Relaxed structures from a DFT study of the fcc Cu(111) / 6 atomic planes of Ta-terminated anti-CdI2-type Ta2N(0001) / fcc Cu(111) junction

They can include metastable forms and reference structures, such as a clean host or a free molecule. Learned potentials proposed many of the starting structures, and made any amorphous part.

The stack (Cu130N18Ta36), relaxed in r2SCAN under constraints:
184
Lattice="9.1515 0 0 -4.5757 7.9254 0 0 0 42" pbc="T T F"
Cu 5.28 0.203 6.5
Cu 2.816 0.813 6.5
Cu 0.352 1.423 6.5
Cu 7.04 2.032 6.5
Cu 4.576 2.642 6.5
Cu 2.112 3.251 6.5
Cu -0.352 3.861 6.5
Cu 6.336 4.471 6.5
Cu 3.872 5.08 6.5
Cu 1.408 5.69 6.5
Cu -1.056 6.3 6.5
Cu -3.52 6.909 6.5
Cu 3.168 7.519 6.5
Cu 1.408 0.406 8.559
Cu 8.096 1.016 8.559
Cu 5.632 1.626 8.559
Cu 3.168 2.235 8.559
Cu 0.704 2.845 8.559
Cu -1.76 3.455 8.559
Cu 4.928 4.064 8.559
Cu 2.464 4.674 8.559
Cu 0 5.284 8.559
Cu -2.464 5.893 8.559
Cu 4.224 6.503 8.559
Cu 1.76 7.113 8.559
Cu -0.704 7.722 8.559
Cu 6.683 0.596 10.645
Cu 4.226 1.19 10.578
Cu 1.737 1.823 10.578
Cu -0.728 2.434 10.622
Cu 5.998 3.047 10.594
Cu 3.528 3.662 10.579
Cu 1.036 4.269 10.594
Cu -1.412 4.868 10.607
Cu 5.289 5.493 10.622
Cu 2.815 6.088 10.645
Cu 0.354 6.676 10.621
Cu -2.12 7.285 10.593
Cu 4.568 7.919 10.646
Cu 2.761 0.786 12.556
Cu 4.604 2.593 12.557
Cu 2.119 3.29 12.557
Cu 5.231 0.098 12.676
Cu 0.287 1.497 12.679
Cu 6.976 2.012 12.739
Cu -0.364 3.885 12.686
Cu 6.361 4.446 12.687
Cu 3.969 5.077 12.678
Cu 1.437 5.633 12.737
Cu -1.089 6.268 12.686
Cu -3.505 6.95 12.741
Cu 3.162 7.506 12.728
Cu 3.156 2.217 14.416
Cu 0.91 3.204 14.749
Cu 5.139 3.669 14.748
Cu 1.192 0.745 14.788
Cu 7.931 1.022 14.833
Cu 5.41 1.25 14.788
Cu -1.583 3.386 14.825
Cu 2.867 4.65 14.785
Cu -0.063 5.45 14.827
Cu -2.609 5.738 14.828
Cu 4.313 6.6 14.836
Cu 1.802 6.946 14.836
Cu -1.153 7.703 14.753
Ta 3.157 2.216 16.898
Ta 0.077 2.207 16.984
Ta 6.232 2.255 16.991
Ta -1.417 4.855 17.016
Ta 1.586 4.855 16.991
Ta 4.691 4.883 16.985
Ta -2.921 7.459 16.995
Ta 0.127 7.479 16.989
Ta 3.155 7.501 17.043
N 0.124 0.452 18.28
N 3.164 0.471 18.26
N 6.202 0.473 18.28
N -1.41 3.097 18.313
N 1.639 3.08 18.259
N 4.668 3.092 18.259
N -2.946 5.724 18.311
N 0.1 5.741 18.312
N 3.145 5.722 18.277
Ta 1.634 1.331 19.543
Ta 4.68 1.335 19.542
Ta 3.155 3.97 19.536
Ta 7.733 1.329 19.564
Ta 0.111 3.97 19.561
Ta 6.202 3.97 19.562
Ta -1.418 6.621 19.56
Ta 1.634 6.618 19.562
Ta 4.68 6.615 19.561
Ta 0.103 2.217 21.919
Ta 3.157 2.219 21.898
Ta 6.209 2.212 21.919
Ta -1.421 4.852 21.903
Ta 1.633 4.858 21.901
Ta 4.679 4.857 21.901
Ta -2.95 7.505 21.901
Ta 0.111 7.503 21.901
Ta 3.158 7.504 21.925
N 3.154 0.456 23.15
N 0.099 0.468 23.203
N 6.221 0.457 23.204
N -1.426 3.077 23.202
N 1.617 3.1 23.182
N 4.683 3.075 23.181
N -2.945 5.736 23.151
N 0.108 5.741 23.151
N 3.17 5.747 23.184
Ta 3.158 3.973 24.434
Ta -1.421 6.619 24.432
Ta 1.666 1.347 24.471
Ta 4.663 1.298 24.481
Ta 0.083 4.008 24.475
Ta 6.178 3.997 24.467
Ta 1.624 6.583 24.47
Ta 4.721 6.621 24.479
Ta 7.733 1.334 24.564
Cu 3.34 0.152 26.621
Cu 2.981 2.517 26.647
Cu 4.506 4.553 26.643
Cu 1.978 4.855 26.641
Cu -0.248 5.723 26.619
Cu -2.777 6.043 26.619
Cu 0.818 0.363 26.679
Cu 5.472 2.325 26.709
Cu 0.57 2.792 26.706
Cu -1.701 3.751 26.677
Cu 3.424 6.804 26.707
Cu 1.197 7.801 26.683
Cu 7.73 1.33 27.045
Cu 2.397 1.124 28.725
Cu 6.013 4.744 28.725
Cu 1.068 6.066 28.723
Cu -1.417 6.62 28.718
Cu 4.857 0.61 28.785
Cu 4.211 2.997 28.783
Cu 1.782 3.558 28.78
Cu -0.609 4.192 28.781
Cu 3.483 5.38 28.782
Cu -3.922 7.132 28.784
Cu 0.025 1.708 28.902
Cu 6.691 2.399 28.904
Cu 2.761 7.825 28.906
Cu 3.845 1.546 30.843
Cu 0.711 4.604 30.841
Cu -1.763 5.2 30.815
Cu 4.927 5.786 30.842
Cu -0.011 7.029 30.815
Cu -2.47 7.631 30.816
Cu 8.801 0.301 30.882
Cu 6.309 0.933 30.883
Cu 1.42 2.156 30.868
Cu -1.049 2.774 30.882
Cu 5.611 3.381 30.869
Cu 3.161 3.979 30.856
Cu 2.454 6.398 30.869
Cu 3.517 0.126 32.903
Cu 1.054 0.736 32.903
Cu 7.741 1.345 32.903
Cu 5.277 1.955 32.903
Cu 2.814 2.565 32.903
Cu 0.35 3.174 32.903
Cu -2.114 3.784 32.903
Cu 4.573 4.394 32.903
Cu 2.11 5.003 32.903
Cu -0.354 5.613 32.903
Cu -2.818 6.223 32.903
Cu 3.869 6.832 32.903
Cu 1.406 7.442 32.903
Cu 4.925 0.532 34.962
Cu 2.462 1.142 34.962
Cu -0.002 1.752 34.962
Cu 6.685 2.361 34.962
Cu 4.221 2.971 34.962
Cu 1.758 3.581 34.962
Cu -0.706 4.19 34.962
Cu 5.981 4.8 34.962
Cu 3.517 5.41 34.962
Cu 1.054 6.019 34.962
Cu -1.41 6.629 34.962
Cu -3.874 7.239 34.962
Cu 2.814 7.848 34.962

The stack (Cu130N18Ta36), relaxed in r2SCAN under constraints:
184
Lattice="9.1515 0 0 -4.5757 7.9254 0 0 0 42" pbc="T T F"
Cu 5.28 0.203 6.5
Cu 2.816 0.813 6.5
Cu 0.352 1.423 6.5
Cu 7.04 2.032 6.5
Cu 4.576 2.642 6.5
Cu 2.112 3.251 6.5
Cu -0.352 3.861 6.5
Cu 6.336 4.471 6.5
Cu 3.872 5.08 6.5
Cu 1.408 5.69 6.5
Cu -1.056 6.3 6.5
Cu -3.52 6.909 6.5
Cu 3.168 7.519 6.5
Cu 1.408 0.406 8.559
Cu 8.096 1.016 8.559
Cu 5.632 1.626 8.559
Cu 3.168 2.235 8.559
Cu 0.704 2.845 8.559
Cu -1.76 3.455 8.559
Cu 4.928 4.064 8.559
Cu 2.464 4.674 8.559
Cu 0 5.284 8.559
Cu -2.464 5.893 8.559
Cu 4.224 6.503 8.559
Cu 1.76 7.113 8.559
Cu -0.704 7.722 8.559
Cu 6.678 0.596 10.647
Cu 4.223 1.189 10.58
Cu 1.734 1.823 10.578
Cu -0.733 2.434 10.621
Cu 5.991 3.045 10.598
Cu 3.525 3.662 10.579
Cu 1.032 4.27 10.593
Cu -1.418 4.867 10.607
Cu 5.285 5.492 10.62
Cu 2.811 6.09 10.644
Cu 0.349 6.676 10.624
Cu -2.123 7.283 10.591
Cu 4.565 7.919 10.645
Cu 2.753 0.778 12.553
Cu 4.589 2.589 12.566
Cu 2.112 3.291 12.556
Cu 5.224 0.096 12.684
Cu 0.282 1.5 12.678
Cu 6.967 2.014 12.741
Cu -0.373 3.887 12.684
Cu 6.349 4.444 12.689
Cu 3.959 5.078 12.673
Cu 1.433 5.636 12.737
Cu -1.097 6.264 12.688
Cu -3.513 6.946 12.736
Cu 3.159 7.512 12.73
Cu 3.128 2.201 14.419
Cu 0.892 3.195 14.745
Cu 5.123 3.667 14.75
Cu 1.179 0.721 14.781
Cu 7.929 1.033 14.838
Cu 5.405 1.258 14.794
Cu -1.595 3.397 14.825
Cu 2.854 4.637 14.776
Cu -0.051 5.452 14.826
Cu -2.608 5.74 14.828
Cu 4.304 6.583 14.829
Cu 1.81 6.953 14.839
Cu -1.146 7.7 14.754
Ta 3.192 2.227 16.9
Ta 0.104 2.21 16.991
Ta 6.253 2.263 16.995
Ta -1.395 4.866 17.016
Ta 1.612 4.865 16.995
Ta 4.717 4.894 16.984
Ta -2.894 7.466 16.991
Ta 0.148 7.487 16.988
Ta 3.186 7.507 17.044
N 0.155 0.455 18.283
N 3.188 0.477 18.262
N 6.228 0.476 18.279
N -1.385 3.106 18.311
N 1.67 3.088 18.258
N 4.695 3.106 18.264
N -2.92 5.736 18.315
N 3.174 5.73 18.281
N 0.124 5.752 18.312
Ta 1.664 1.341 19.543
Ta 4.709 1.343 19.539
Ta 3.182 3.979 19.542
Ta 7.762 1.336 19.562
Ta 0.138 3.977 19.559
Ta 6.23 3.979 19.563
Ta -1.391 6.629 19.563
Ta 1.66 6.624 19.562
Ta 4.707 6.624 19.564
Ta 0.131 2.221 21.902
Ta 3.185 2.225 21.901
Ta 6.232 2.225 21.903
Ta -1.398 4.872 21.906
Ta 1.662 4.87 21.902
Ta 4.709 4.87 21.923
Ta -2.924 7.509 21.922
Ta 0.13 7.514 21.903
Ta 3.183 7.507 21.926
N 0.129 0.447 23.203
N 6.24 0.448 23.186
N 3.161 0.469 23.182
N -1.383 3.097 23.153
N 1.661 3.114 23.15
N 4.718 3.12 23.184
N 0.125 5.743 23.154
N 3.197 5.744 23.201
N -2.93 5.761 23.207
Ta 4.706 1.343 24.421
Ta 0.135 3.984 24.449
Ta 1.634 1.384 24.474
Ta 7.744 1.363 24.477
Ta 3.175 3.956 24.481
Ta 6.28 3.984 24.47
Ta -1.364 6.639 24.474
Ta 1.639 6.587 24.47
Ta 4.7 6.623 24.565
Cu 6.081 1.897 26.626
Cu 3.586 2.265 26.635
Cu 1.347 3.11 26.637
Cu -1.209 3.398 26.638
Cu 0.333 5.453 26.64
Cu -0.038 7.817 26.627
Cu 2.136 0.202 26.683
Cu -0.114 1.15 26.712
Cu 5.036 4.212 26.688
Cu 2.767 5.182 26.715
Cu -2.154 5.655 26.72
Cu 2.486 7.593 26.671
Cu 4.761 6.648 27.046
Cu 4.73 1.337 28.735
Cu 2.25 1.903 28.728
Cu 6.456 3.213 28.728
Cu 0.922 6.836 28.724
Cu 7.24 0.827 28.782
Cu -0.166 2.585 28.777
Cu 3.93 3.771 28.791
Cu 1.54 4.405 28.776
Cu -0.89 4.963 28.781
Cu -1.545 7.348 28.787
Cu 0.56 0.145 28.913
Cu 5.777 5.558 28.909
Cu 3.299 6.26 28.899
Cu 5.785 0.327 30.818
Cu 3.322 0.929 30.82
Cu 7.538 2.173 30.842
Cu 5.077 2.759 30.821
Cu 2.602 3.356 30.845
Cu -0.531 6.415 30.844
Cu 0.859 1.566 30.874
Cu 0.154 3.982 30.858
Cu -2.296 4.578 30.872
Cu 4.362 5.187 30.886
Cu 1.896 5.804 30.867
Cu -2.998 7.026 30.888
Cu 3.664 7.66 30.885
Cu 1.902 0.517 32.906
Cu -0.562 1.126 32.906
Cu 6.126 1.736 32.906
Cu 3.662 2.346 32.906
Cu 1.198 2.955 32.906
Cu -1.266 3.565 32.906
Cu 5.422 4.175 32.906
Cu 2.958 4.784 32.906
Cu 0.494 5.394 32.906
Cu -1.97 6.003 32.906
Cu 4.718 6.613 32.906
Cu 2.254 7.223 32.906
Cu -0.21 7.832 32.906
Cu 0.494 0.11 34.965
Cu 7.182 0.72 34.965
Cu 4.718 1.33 34.965
Cu 2.254 1.939 34.965
Cu -0.21 2.549 34.965
Cu 6.478 3.158 34.965
Cu 4.014 3.768 34.965
Cu 1.55 4.378 34.965
Cu -0.914 4.987 34.965
Cu 5.774 5.597 34.965
Cu 3.31 6.207 34.965
Cu 0.846 6.816 34.965
Cu -1.618 7.426 34.965

The stack (Cu130N18Ta36), relaxed in r2SCAN under constraints:
184
Lattice="9.1515 0 0 -4.5757 7.9254 0 0 0 42" pbc="T T F"
Cu 6.598 0.148 6.5
Cu 4.135 0.758 6.5
Cu 1.671 1.367 6.5
Cu -0.793 1.977 6.5
Cu 5.895 2.587 6.5
Cu 3.431 3.196 6.5
Cu 0.967 3.806 6.5
Cu -1.497 4.416 6.5
Cu 5.191 5.025 6.5
Cu 2.727 5.635 6.5
Cu 0.263 6.245 6.5
Cu -2.201 6.854 6.5
Cu 4.487 7.464 6.5
Cu 2.727 0.351 8.559
Cu 0.263 0.961 8.559
Cu 6.95 1.571 8.559
Cu 4.487 2.18 8.559
Cu 2.023 2.79 8.559
Cu -0.441 3.399 8.559
Cu 6.246 4.009 8.559
Cu 3.783 4.619 8.559
Cu 1.319 5.228 8.559
Cu -1.145 5.838 8.559
Cu -3.609 6.448 8.559
Cu 3.079 7.057 8.559
Cu 0.615 7.667 8.559
Cu 7.998 0.548 10.647
Cu 5.538 1.151 10.647
Cu 3.082 1.746 10.579
Cu 0.591 2.378 10.579
Cu 7.278 2.99 10.62
Cu 4.853 3.601 10.594
Cu 2.384 4.219 10.58
Cu -0.108 4.825 10.593
Cu -2.557 5.423 10.606
Cu 4.145 6.049 10.62
Cu 1.67 6.645 10.646
Cu -0.791 7.231 10.62
Cu -3.265 7.842 10.592
Cu 1.618 1.342 12.555
Cu 3.458 3.153 12.56
Cu 0.973 3.843 12.559
Cu 6.593 0.141 12.743
Cu 4.086 0.652 12.678
Cu -0.861 2.054 12.678
Cu 5.83 2.569 12.739
Cu -1.508 4.441 12.68
Cu 5.216 5.002 12.683
Cu 2.826 5.638 12.678
Cu 0.296 6.189 12.735
Cu -2.235 6.824 12.678
Cu 4.502 7.51 12.739
Cu 2.011 2.77 14.416
Cu 2.28 0.321 14.755
Cu 0.053 1.319 14.784
Cu 6.773 1.598 14.844
Cu 4.252 1.806 14.784
Cu -0.246 3.768 14.754
Cu 6.416 3.962 14.82
Cu 4.004 4.233 14.754
Cu 1.735 5.192 14.779
Cu -1.212 5.997 14.815
Cu 5.41 6.298 14.821
Cu 3.185 7.168 14.841
Cu 0.658 7.486 14.841
Ta 2.018 2.783 16.897
Ta 0.486 0.103 16.996
Ta 3.582 0.141 16.981
Ta 6.589 0.137 17.029
Ta -1.051 2.745 16.987
Ta 5.1 2.792 16.992
Ta -2.556 5.424 17.029
Ta 0.464 5.447 16.989
Ta 3.517 5.455 16.982
N 0.51 1.904 18.258
N 3.533 1.912 18.259
N 6.588 1.9 18.311
N -1.029 4.527 18.28
N 2.008 4.528 18.259
N 5.051 4.55 18.277
N -2.542 7.196 18.28
N 0.491 7.181 18.313
N 3.542 7.184 18.311
Ta 2.019 1.027 19.541
Ta 0.493 3.662 19.543
Ta 3.538 3.664 19.537
Ta 5.062 1.026 19.562
Ta 8.124 1.024 19.559
Ta 6.593 3.666 19.56
Ta -1.036 6.306 19.563
Ta 2.016 6.299 19.561
Ta 5.071 6.305 19.56
Ta 0.498 0.133 21.899
Ta 3.541 0.131 21.919
Ta 6.587 0.135 21.902
Ta -1.032 2.785 21.9
Ta 2.02 2.779 21.897
Ta 5.065 2.779 21.9
Ta -2.554 5.42 21.923
Ta 0.491 5.423 21.918
Ta 3.543 5.418 21.9
N 0.494 1.903 23.148
N 6.594 1.9 23.15
N 3.548 7.184 23.149
N 3.526 1.888 23.181
N 5.084 4.535 23.183
N -1.024 4.556 23.201
N 2.013 4.557 23.181
N -2.548 7.173 23.202
N 0.474 7.18 23.203
Ta 8.123 1.022 24.431
Ta 3.54 3.661 24.432
Ta 1.978 1.018 24.48
Ta 5.074 1.056 24.465
Ta 0.52 3.637 24.472
Ta 6.619 3.63 24.479
Ta 2.036 6.339 24.474
Ta 5.036 6.292 24.468
Ta -1.034 6.301 24.564
Cu 0.325 1.6 26.619
Cu 6.95 1.915 26.619
Cu 4.726 2.788 26.639
Cu 2.197 3.086 26.646
Cu 3.718 5.122 26.64
Cu 3.364 7.486 26.617
Cu 3.282 0.838 26.705
Cu -0.753 3.892 26.681
Cu 6.131 4.853 26.706
Cu 1.23 5.313 26.706
Cu -3.266 7.28 26.676
Cu 0.932 7.763 26.676
Cu -1.026 6.314 27.045
Cu 8.12 1.018 28.717
Cu 5.634 1.574 28.722
Cu 0.689 2.896 28.725
Cu 4.307 6.515 28.721
Cu 1.474 0.507 28.783
Cu 3.22 2.26 28.782
Cu -1.841 3.446 28.783
Cu 4.921 4.082 28.778
Cu 2.493 4.643 28.78
Cu 1.846 7.03 28.782
Cu 0.012 5.241 28.902
Cu -2.473 5.931 28.901
Cu -0.633 7.742 28.905
Cu 0.023 0.007 30.814
Cu 6.714 0.61 30.814
Cu 1.776 1.853 30.841
Cu -0.685 2.439 30.814
Cu 5.991 3.035 30.84
Cu 2.859 6.094 30.841
Cu 4.25 1.241 30.869
Cu 3.542 3.661 30.854
Cu 1.093 4.259 30.868
Cu -1.398 4.865 30.881
Cu 5.284 5.483 30.866
Cu 0.394 6.706 30.882
Cu -2.097 7.338 30.881
Cu 5.298 0.197 32.902
Cu 2.834 0.807 32.902
Cu 0.37 1.416 32.902
Cu 7.058 2.026 32.902
Cu 4.594 2.636 32.902
Cu 2.13 3.245 32.902
Cu -0.334 3.855 32.902
Cu 6.354 4.465 32.902
Cu 3.89 5.074 32.902
Cu 1.426 5.684 32.902
Cu -1.038 6.293 32.902
Cu -3.501 6.903 32.902
Cu 3.186 7.513 32.902
Cu 1.426 0.4 34.96
Cu 8.114 1.01 34.96
Cu 5.65 1.62 34.96
Cu 3.186 2.229 34.96
Cu 0.722 2.839 34.96
Cu -1.742 3.448 34.96
Cu 4.946 4.058 34.96
Cu 2.482 4.668 34.96
Cu 0.018 5.277 34.96
Cu -2.446 5.887 34.96
Cu 4.242 6.497 34.96
Cu 1.778 7.106 34.96
Cu -0.686 7.716 34.96

The stack (Cu129N18Ta36), relaxed in r2SCAN under constraints:
183
Lattice="9.1515 0 0 -4.5757 7.9254 0 0 0 42" pbc="T T F"
Cu 5.28 0.203 6.5
Cu 2.816 0.813 6.5
Cu 0.352 1.423 6.5
Cu 7.04 2.032 6.5
Cu 4.576 2.642 6.5
Cu 2.112 3.251 6.5
Cu -0.352 3.861 6.5
Cu 6.336 4.471 6.5
Cu 3.872 5.08 6.5
Cu 1.408 5.69 6.5
Cu -1.056 6.3 6.5
Cu -3.52 6.909 6.5
Cu 3.168 7.519 6.5
Cu 1.408 0.406 8.559
Cu 8.096 1.016 8.559
Cu 5.632 1.626 8.559
Cu 3.168 2.235 8.559
Cu 0.704 2.845 8.559
Cu -1.76 3.455 8.559
Cu 4.928 4.064 8.559
Cu 2.464 4.674 8.559
Cu 0 5.284 8.559
Cu -2.464 5.893 8.559
Cu 4.224 6.503 8.559
Cu 1.76 7.113 8.559
Cu -0.704 7.722 8.559
Cu 0.009 0.007 10.622
Cu 6.687 0.602 10.646
Cu 4.226 1.19 10.621
Cu 1.753 1.799 10.593
Cu -0.711 2.433 10.646
Cu 5.979 3.036 10.646
Cu 3.523 3.629 10.578
Cu 1.033 4.263 10.578
Cu -1.432 4.874 10.622
Cu 5.294 5.486 10.594
Cu 2.824 6.102 10.579
Cu 0.332 6.709 10.594
Cu -2.116 7.307 10.606
Cu 2.057 3.227 12.554
Cu 3.9 5.033 12.557
Cu 1.414 5.73 12.558
Cu 5.31 0.149 12.737
Cu 2.784 0.782 12.685
Cu 0.368 1.466 12.74
Cu 7.035 2.023 12.729
Cu 4.527 2.539 12.677
Cu -0.417 3.938 12.678
Cu 6.273 4.453 12.741
Cu -1.067 6.325 12.688
Cu -3.494 6.885 12.685
Cu 3.265 7.517 12.679
Cu 2.453 4.657 14.416
Cu 2.722 2.218 14.748
Cu 4.436 6.11 14.746
Cu 1.265 0.253 14.825
Cu 8.187 1.117 14.833
Cu 5.678 1.463 14.837
Cu 0.489 3.188 14.786
Cu -1.922 3.467 14.838
Cu 4.709 3.692 14.788
Cu 0.206 5.647 14.755
Cu -2.286 5.83 14.828
Cu 2.164 7.091 14.788
Cu -0.763 7.893 14.828
Ta 2.46 4.661 16.898
Ta 0.956 1.975 16.989
Ta 4.001 1.996 16.984
Ta 7.035 2.016 17.044
Ta -0.621 4.649 16.992
Ta 5.53 4.701 16.992
Ta -2.118 7.302 17.017
Ta 0.888 7.301 16.997
Ta 3.992 7.329 16.982
N 0.93 0.245 18.31
N 7.025 0.24 18.277
N 3.974 0.264 18.312
N -0.571 2.891 18.278
N 2.462 2.911 18.257
N 5.502 2.913 18.276
N -2.112 5.542 18.312
N 0.945 5.523 18.258
N 3.968 5.54 18.258
Ta 0.938 3.775 19.54
Ta 3.982 3.778 19.532
Ta 2.458 6.414 19.539
Ta -0.595 1.134 19.556
Ta 2.459 1.139 19.56
Ta 5.51 1.135 19.56
Ta -2.116 3.772 19.559
Ta -3.648 6.414 19.56
Ta -0.587 6.412 19.56
Ta 0.922 2.016 21.921
Ta 3.981 2.022 21.897
Ta 7.04 2.013 21.926
Ta -0.594 4.655 21.899
Ta 2.459 4.661 21.894
Ta 5.507 4.661 21.896
Ta -2.123 7.308 21.902
Ta 0.939 7.306 21.899
Ta 3.984 7.312 21.922
N 3.981 0.258 23.14
N -2.116 5.533 23.139
N 0.938 5.543 23.138
N 0.897 0.286 23.227
N 7.074 0.269 23.226
N -0.599 2.856 23.226
N 2.433 2.902 23.175
N 5.519 2.882 23.177
N 3.989 5.559 23.176
Ta 3.982 3.78 24.405
Ta -0.592 6.419 24.403
Ta 2.482 1.147 24.459
Ta 5.494 1.1 24.46
Ta -2.135 3.796 24.466
Ta 0.909 3.811 24.464
Ta -3.607 6.425 24.457
Ta 2.45 6.395 24.469
Ta -0.594 1.138 24.699
Cu 1.54 0.167 26.625
Cu 6.312 2.168 26.641
Cu 3.831 2.316 26.596
Cu 1.427 2.565 26.64
Cu -0.815 3.456 26.632
Cu 5.324 4.378 26.598
Cu 2.794 4.645 26.6
Cu 0.577 5.537 26.583
Cu -1.941 5.844 26.579
Cu 4.214 6.606 26.639
Cu 2.081 7.705 26.633
Cu -0.415 7.875 26.58
Cu 3.184 0.926 28.642
Cu -2.291 4.517 28.643
Cu 1.91 5.907 28.642
Cu 5.664 0.425 28.704
Cu 0.788 1.497 28.71
Cu 7.561 2.157 28.713
Cu 5.042 2.803 28.707
Cu 2.605 3.358 28.707
Cu 0.234 4.007 28.703
Cu 4.306 5.192 28.707
Cu -0.592 6.425 28.661
Cu -3.097 6.919 28.702
Cu 3.604 7.693 28.712
Cu 4.654 1.351 30.749
Cu 1.544 4.422 30.749
Cu -0.934 5.001 30.728
Cu 5.759 5.578 30.749
Cu 0.813 6.84 30.728
Cu -1.651 7.434 30.728
Cu 0.468 0.112 30.753
Cu 7.141 0.738 30.754
Cu 2.218 1.958 30.751
Cu -0.228 2.572 30.753
Cu 6.451 3.163 30.751
Cu 3.986 3.784 30.764
Cu 3.289 6.227 30.751
Cu 1.878 0.54 32.796
Cu -0.586 1.15 32.796
Cu 6.102 1.759 32.796
Cu 3.638 2.369 32.796
Cu 1.174 2.979 32.796
Cu -1.29 3.588 32.796
Cu 5.398 4.198 32.796
Cu 2.934 4.808 32.796
Cu 0.47 5.417 32.796
Cu -1.994 6.027 32.796
Cu 4.694 6.636 32.796
Cu 2.23 7.246 32.796
Cu -0.234 7.856 32.796
Cu 5.75 0.337 34.855
Cu 3.286 0.946 34.855
Cu 0.822 1.556 34.855
Cu 7.51 2.166 34.855
Cu 5.046 2.775 34.855
Cu 2.582 3.385 34.855
Cu 0.118 3.995 34.855
Cu -2.346 4.604 34.855
Cu 4.342 5.214 34.855
Cu 1.878 5.824 34.855
Cu -0.586 6.433 34.855
Cu -3.05 7.043 34.855
Cu 3.638 7.653 34.855
